Relaxed structures from a DFT study of interstitial O in a stack of monoclinic HfO2(010) between W(110) electrodes

They can include metastable forms and reference structures, such as a clean host or a free molecule. Learned potentials proposed many of the starting structures, and made any amorphous part.

A periodic cell (Hf56O113W75), relaxed in r2SCAN:
244
Lattice="10.59 0 0 -1.6816 10.0883 0 0.0803 -0.7164 30.0287" pbc="T T T"
W 5.752 4.895 0.011
W 0.78 6.187 0.043
W 6.146 7.571 0.042
W 5.553 2.259 0.092
W 3.326 6.875 0.114
W 3.209 4.25 0.165
W 8.508 5.52 0.16
W 4.102 0.473 2.173
W 6.838 1.149 2.155
W 9.545 1.816 2.159
W 1.657 2.48 2.193
W 4.365 3.163 2.241
W 7.085 3.841 2.246
W 9.813 4.49 2.211
W 7.349 6.535 2.226
W -0.529 7.195 2.226
W 2.18 7.885 2.243
W 4.893 8.563 2.192
W 7.628 9.219 2.186
W -0.268 9.89 2.173
W 1.906 5.172 2.253
W 4.66 5.859 2.277
W 8.071 0.141 4.403
W 0.188 0.817 4.433
W 2.887 1.487 4.44
W 5.608 2.15 4.432
W 8.326 2.824 4.423
W 6.13 7.55 4.438
W 8.837 8.211 4.435
W 0.936 8.897 4.446
W 3.665 9.563 4.425
W 0.438 3.495 4.459
W 3.144 4.172 4.487
W 5.869 4.851 4.452
W 8.583 5.518 4.463
W 0.691 6.201 4.47
W 3.404 6.873 4.466
W 6.827 1.148 6.624
W 9.564 1.799 6.646
W 4.927 8.566 6.638
W 4.112 0.485 6.656
W 4.372 3.176 6.694
W 7.101 3.835 6.669
W -0.753 4.524 6.707
W 1.897 5.163 6.713
W 4.657 5.873 6.666
W 7.379 6.517 6.683
W -0.539 7.182 6.711
W 2.174 7.879 6.673
W 7.599 9.199 6.66
W -0.273 9.885 6.684
W 1.65 2.499 6.757
W 8.344 2.867 8.713
W 3.337 6.898 8.721
W 3.658 9.573 8.795
W 8.043 0.169 8.91
W 0.037 0.749 8.867
W 2.954 1.508 8.924
W 5.633 2.131 8.889
W 3.203 4.233 8.857
W 5.905 4.87 8.88
W 6.102 7.522 8.881
W 0.853 8.921 8.883
W 8.557 5.472 9.023
W 0.621 6.231 8.981
W 8.798 8.185 8.959
W 0.48 3.491 9.118
O 2.307 3.044 10.306
O 4.527 4.776 10.549
O 2.586 0.131 10.597
O 0.071 1.874 10.559
O 5.537 7.533 10.845
O 3.592 9.556 10.806
O 7.922 0.078 10.867
O 5.888 2.363 10.999
Hf 7.28 8.534 11.468
Hf 3.974 2.939 11.614
Hf 7.827 3.449 11.563
Hf 1.954 8.676 11.6
Hf 0.992 0.762 11.972
Hf 0.158 5.733 11.952
Hf 5.433 5.918 12.04
Hf 6.341 0.567 12.122
O 1.856 6.848 12.472
O 2.667 1.778 12.674
O 7.933 1.847 12.734
O 9.216 4.433 12.749
O 7.17 6.855 12.66
O 8.508 9.521 12.874
O 4.004 4.424 13.03
O 6.604 4.405 12.979
O 1.233 4.506 13.114
O 0.564 9.381 13.076
O 3.174 9.498 13.181
O 5.157 1.941 13.292
O -0.78 6.878 13.321
O 5.855 9.403 13.26
O 0.079 1.813 13.45
O 4.451 6.889 13.449
Hf 2.717 5.774 14.091
Hf 8.106 5.784 14.095
Hf 3.588 0.73 14.223
Hf 8.954 0.732 14.176
Hf 0.107 3.502 14.574
Hf 5.355 3.56 14.634
Hf -0.753 8.549 14.558
Hf 4.525 8.563 14.665
O 8.936 2.486 15.217
O 2.729 7.53 15.164
O 8.093 7.516 15.181
O 3.656 2.481 15.277
O 6.8 4.913 15.53
O 2.327 -0.146 15.604
O 10.301 -0.139 15.634
O 1.516 4.876 15.59
O 9.454 4.92 15.588
O 4.991 -0.113 15.711
O 7.665 -0.116 15.677
O 4.143 4.942 15.661
O 6.292 2.441 16.005
O 0.989 2.454 16.041
O 0.116 7.511 16.021
O 5.442 7.511 16.092
Hf 7.996 3.525 16.731
Hf 2.711 3.527 16.765
Hf 1.897 8.552 16.757
Hf 7.196 8.572 16.764
Hf 0.122 5.766 17.125
Hf 0.987 0.731 17.189
Hf 6.298 0.713 17.219
Hf 5.406 5.784 17.195
O 1.918 6.726 17.626
O 2.7 1.783 17.829
O 8.017 1.804 17.822
O 7.192 6.828 17.826
O 3.981 4.389 18.185
O 6.612 4.384 18.204
O 9.258 4.426 18.174
O 0.569 9.429 18.233
O 3.214 9.444 18.175
O 8.506 9.423 18.179
O 1.319 4.381 18.274
O 5.853 9.428 18.302
O 0.053 1.798 18.629
O 5.37 1.818 18.632
O -0.666 6.814 18.643
O 4.46 6.808 18.636
Hf 3.677 0.728 19.334
Hf 8.929 0.724 19.319
Hf 2.704 5.806 19.288
Hf 8.081 5.829 19.358
Hf 0.046 3.513 19.776
Hf 5.354 3.545 19.755
Hf -0.584 8.521 19.792
Hf 4.505 8.448 19.88
O 2.436 7.666 20.013
O 3.624 2.501 20.393
O 8.909 2.463 20.401
O 8.434 7.448 20.524
O 6.813 4.847 20.708
O 6.043 7.314 20.684
O 7.662 -0.151 20.813
O 2.408 -0.137 20.784
O 10.347 -0.141 20.819
O 1.487 4.943 20.801
O 5.01 -0.062 20.852
O 4.124 4.945 20.855
O 9.441 4.886 20.908
O 6.25 2.447 21.225
O 1.002 2.469 21.209
O 0.261 7.512 21.334
O 4.013 7.67 21.795
Hf 7.286 8.562 21.784
Hf 7.936 3.535 21.892
Hf 2.711 3.556 21.899
Hf 2.068 8.466 21.91
Hf 5.298 6.098 22.231
Hf 1.071 0.7 22.296
Hf 6.26 0.747 22.345
Hf 0.131 5.781 22.38
O 2.739 1.818 22.96
O 8.001 1.769 22.972
O 7.111 6.923 23.043
O 1.842 6.868 23.203
O 6.565 4.434 23.333
O 5.858 9.323 23.31
O 9.224 4.362 23.425
O 8.569 9.348 23.375
O 1.294 4.367 23.454
O 3.884 4.446 23.451
O 0.596 9.452 23.452
O 3.207 9.524 23.464
O 0.097 1.735 23.754
O -0.779 6.825 23.849
O 5.362 1.899 23.871
O 4.573 6.747 24.085
Hf 8.916 0.609 24.317
Hf 8.018 5.761 24.405
Hf 3.604 0.823 24.506
Hf 2.756 5.785 24.577
Hf -0.031 3.42 24.889
Hf 5.286 3.652 24.901
Hf 4.571 8.66 24.867
Hf -0.624 8.604 24.967
O 7.394 0.12 25.617
O 9.079 2.133 25.621
O 3.474 2.571 25.643
O 6.662 5.035 25.743
O 2.395 -0.097 25.935
O 1.293 4.942 25.947
O 4.963 -0.018 25.965
O 8.637 7.147 25.96
O 3.095 7.43 26.006
O 10.151 -0.409 26.105
O 9.231 4.599 26.123
O 3.939 4.948 26.295
O 0.555 7.584 26.391
O 5.865 7.628 26.366
O 0.841 2.417 26.506
O 6.143 2.699 26.575
Hf 2.454 3.579 27.061
Hf 1.981 8.906 27.132
Hf -0.236 5.948 27.22
Hf 6.418 0.789 27.328
Hf 9.936 1.27 27.329
Hf 7.487 4.113 27.339
Hf 7.53 8.134 27.345
Hf 4.515 6.599 27.473
O 8.253 -0.227 27.921
O 8.241 2.234 27.924
O 4.015 8.754 27.924
O 6.025 5.337 28.294
O 8.568 5.916 28.293
O 4.524 0.89 28.445
O 0.542 4.365 28.383
O 2.332 2.425 28.767
W 8.166 -0.59 29.935
W 3.007 0.716 29.87
W 8.371 2.208 29.945
W 3.732 8.714 29.889
W 0.326 -0.004 29.992
W 0.528 2.708 29.967
W 8.952 7.442 29.962
W 1.022 8.157 29.989

A periodic cell (Hf56O113W75, net moment 0.5 μB), relaxed in HSE06:
244
Lattice="10.59 0 0 -1.6816 10.0883 0 0.0803 -0.7164 30.0287" pbc="T T T"
W 5.743 4.889 0.02
W 6.142 7.557 0.045
W 5.543 2.248 0.098
W 0.781 6.171 0.055
W 3.315 6.86 0.119
W 3.198 4.232 0.174
W 8.498 5.495 0.186
W 4.094 0.459 2.18
W 6.826 1.134 2.154
W 9.541 1.803 2.163
W 1.649 2.465 2.201
W 4.357 3.15 2.24
W 9.806 4.474 2.217
W 7.34 6.521 2.23
W -0.536 7.178 2.23
W 2.175 7.871 2.247
W 4.885 8.548 2.192
W 7.62 9.206 2.189
W -0.273 9.876 2.173
W 7.076 3.825 2.256
W 1.901 5.158 2.255
W 4.654 5.845 2.279
W 8.064 0.128 4.402
W 0.179 0.805 4.432
W 2.881 1.474 4.438
W 5.601 2.136 4.434
W 8.317 2.81 4.417
W 5.86 4.839 4.445
W 6.122 7.541 4.436
W 8.83 8.2 4.431
W 0.927 8.884 4.446
W 3.657 9.553 4.426
W 0.433 3.481 4.459
W 3.139 4.161 4.489
W 8.576 5.505 4.465
W 0.685 6.189 4.468
W 3.396 6.862 4.464
W 6.819 1.138 6.618
W 9.558 1.79 6.642
W 4.923 8.557 6.637
W 4.108 0.471 6.654
W 4.365 3.166 6.689
W 7.091 3.823 6.663
W -0.76 4.514 6.693
W 1.892 5.149 6.707
W 4.652 5.866 6.663
W 7.37 6.508 6.678
W -0.544 7.172 6.698
W 2.17 7.867 6.666
W 7.59 9.19 6.655
W -0.277 9.875 6.679
W 1.644 2.487 6.75
W 8.326 2.858 8.688
W 3.341 6.891 8.7
W 3.196 4.221 8.846
W 3.648 9.557 8.794
W 8.037 0.168 8.904
W 0.029 0.747 8.859
W 2.951 1.502 8.915
W 5.623 2.123 8.878
W 5.893 4.865 8.875
W 6.101 7.516 8.886
W 8.791 8.187 8.934
W 0.855 8.92 8.879
W 8.537 5.468 8.984
W 0.6 6.224 8.95
W 0.481 3.473 9.103
O 2.303 3.028 10.282
O 0.077 1.87 10.538
O 4.512 4.787 10.542
O 2.593 0.132 10.587
O 5.558 7.554 10.847
O 3.595 9.573 10.802
O 7.929 0.085 10.854
O 5.887 2.376 10.988
Hf 7.291 8.547 11.466
Hf 3.98 2.955 11.604
Hf 7.83 3.46 11.559
Hf 1.965 8.704 11.612
Hf 0.181 5.757 11.948
Hf 1.01 0.773 11.96
Hf 5.447 5.931 12.024
Hf 6.35 0.587 12.107
O 1.876 6.866 12.46
O 2.681 1.791 12.669
O 7.94 1.863 12.72
O 9.218 4.472 12.7
O 7.179 6.869 12.658
O 8.524 9.538 12.861
O 4.022 4.442 13.029
O 6.616 4.421 12.961
O 1.241 4.54 13.122
O 0.576 9.405 13.072
O 5.866 9.428 13.25
O 3.187 9.536 13.182
O 5.163 1.971 13.284
O -0.764 6.895 13.311
O 0.092 1.829 13.432
O 4.465 6.905 13.438
Hf 2.74 5.795 14.093
Hf 8.127 5.795 14.087
Hf 8.977 0.743 14.163
Hf 3.605 0.772 14.241
Hf 0.142 3.503 14.579
Hf 5.359 3.583 14.638
Hf -0.722 8.559 14.56
Hf 4.536 8.578 14.657
O 2.746 7.555 15.149
O 8.968 2.492 15.206
O 8.127 7.52 15.185
O 3.678 2.514 15.302
O 6.82 4.914 15.517
O 2.344 -0.136 15.594
O 10.324 -0.131 15.605
O 1.549 4.886 15.59
O 9.487 4.925 15.563
O 5.006 -0.105 15.721
O 7.689 -0.114 15.67
O 4.163 4.968 15.676
O 6.318 2.443 15.989
O 1.023 2.486 16.045
O 0.158 7.516 16.018
O 5.441 7.533 16.094
Hf 8.012 3.524 16.71
Hf 7.22 8.575 16.745
Hf 2.736 3.588 16.833
Hf 1.912 8.546 16.77
Hf 0.184 5.754 17.111
Hf 6.318 0.735 17.203
Hf 1.003 0.759 17.177
Hf 5.38 5.825 17.233
O 1.989 6.718 17.615
O 2.716 1.818 17.844
O 8.028 1.811 17.82
O 7.156 6.842 17.825
O 9.29 4.401 18.138
O 8.52 9.46 18.141
O 6.634 4.403 18.194
O 4.009 4.457 18.23
O 3.238 9.427 18.2
O 0.562 9.494 18.199
O 1.33 4.407 18.302
O 5.888 9.45 18.293
O 0.082 1.821 18.636
O 5.361 1.806 18.616
O -0.705 6.784 18.585
O 4.461 6.91 18.688
Hf 3.666 0.719 19.321
Hf 8.995 0.74 19.318
Hf 8.109 5.786 19.288
Hf 2.685 6.1 19.502
Hf 5.334 3.543 19.727
Hf 0.081 3.542 19.77
Hf -0.51 8.437 19.767
Hf 4.655 8.592 19.848
O 1.544 7.757 19.86
O 8.278 7.498 20.345
O 3.648 2.452 20.416
O 8.939 2.486 20.401
O 6.8 4.894 20.698
O 5.042 -0.168 20.833
O 2.403 -0.081 20.814
O 7.714 -0.122 20.795
O 10.365 -0.136 20.84
O 4.167 4.831 20.916
O 9.436 4.913 20.887
O 1.483 4.983 20.868
O 5.857 7.446 21.02
O 3.477 7.278 21.124
O 6.278 2.448 21.193
O 1.02 2.492 21.211
O -0.078 7.621 21.607
Hf 1.91 8.446 21.833
Hf 7.361 8.54 21.828
Hf 2.715 3.543 21.9
Hf 7.945 3.541 21.86
Hf 1.065 0.704 22.294
Hf 6.262 0.771 22.34
Hf 5.356 5.926 22.271
Hf 0.089 5.784 22.423
O 2.722 1.831 22.994
O 7.976 1.796 22.983
O 7.205 6.884 23.073
O 1.795 6.877 23.178
O 6.534 4.435 23.317
O 5.855 9.35 23.285
O 9.217 4.365 23.414
O 8.569 9.348 23.43
O 3.208 9.482 23.387
O 1.303 4.378 23.496
O 3.893 4.458 23.486
O 0.582 9.476 23.49
O 0.06 1.756 23.734
O 5.347 1.878 23.861
O 4.489 6.859 23.866
O -0.718 6.743 24.028
Hf 8.907 0.625 24.315
Hf 3.604 0.793 24.494
Hf 8.048 5.747 24.468
Hf 2.726 5.801 24.55
Hf 4.562 8.671 24.846
Hf -0.027 3.418 24.897
Hf 5.264 3.613 24.939
Hf -0.616 8.595 25.01
O 7.395 0.112 25.614
O 9.091 2.122 25.639
O 3.489 2.55 25.663
O 6.655 4.989 25.747
O 2.409 -0.11 25.949
O 4.968 -0.039 25.946
O 1.301 4.945 25.972
O 8.629 7.136 26.033
O 3.111 7.422 25.973
O 10.154 -0.414 26.137
O 9.228 4.585 26.13
O 3.942 4.952 26.263
O 5.848 7.607 26.328
O 0.85 2.418 26.503
O 0.559 7.587 26.45
O 6.146 2.672 26.59
Hf 2.457 3.578 27.068
Hf 1.988 8.9 27.145
Hf -0.241 5.936 27.241
Hf 6.415 0.768 27.336
Hf 9.943 1.271 27.336
Hf 7.483 4.096 27.367
Hf 7.494 8.151 27.357
Hf 4.513 6.593 27.47
O 8.239 -0.219 27.93
O 8.254 2.232 27.942
O 4.008 8.737 27.922
O 6.024 5.342 28.307
O 8.589 5.831 28.337
O 0.527 4.338 28.405
O 4.521 0.86 28.458
O 2.322 2.41 28.775
W 8.158 -0.605 29.949
W 3.005 0.717 29.878
W 3.714 8.693 29.889
W 0.325 -0.027 30.002
W 8.361 2.188 29.957
W 0.539 2.708 29.972
W 8.937 7.413 29.968
W 1.015 8.154 30.001
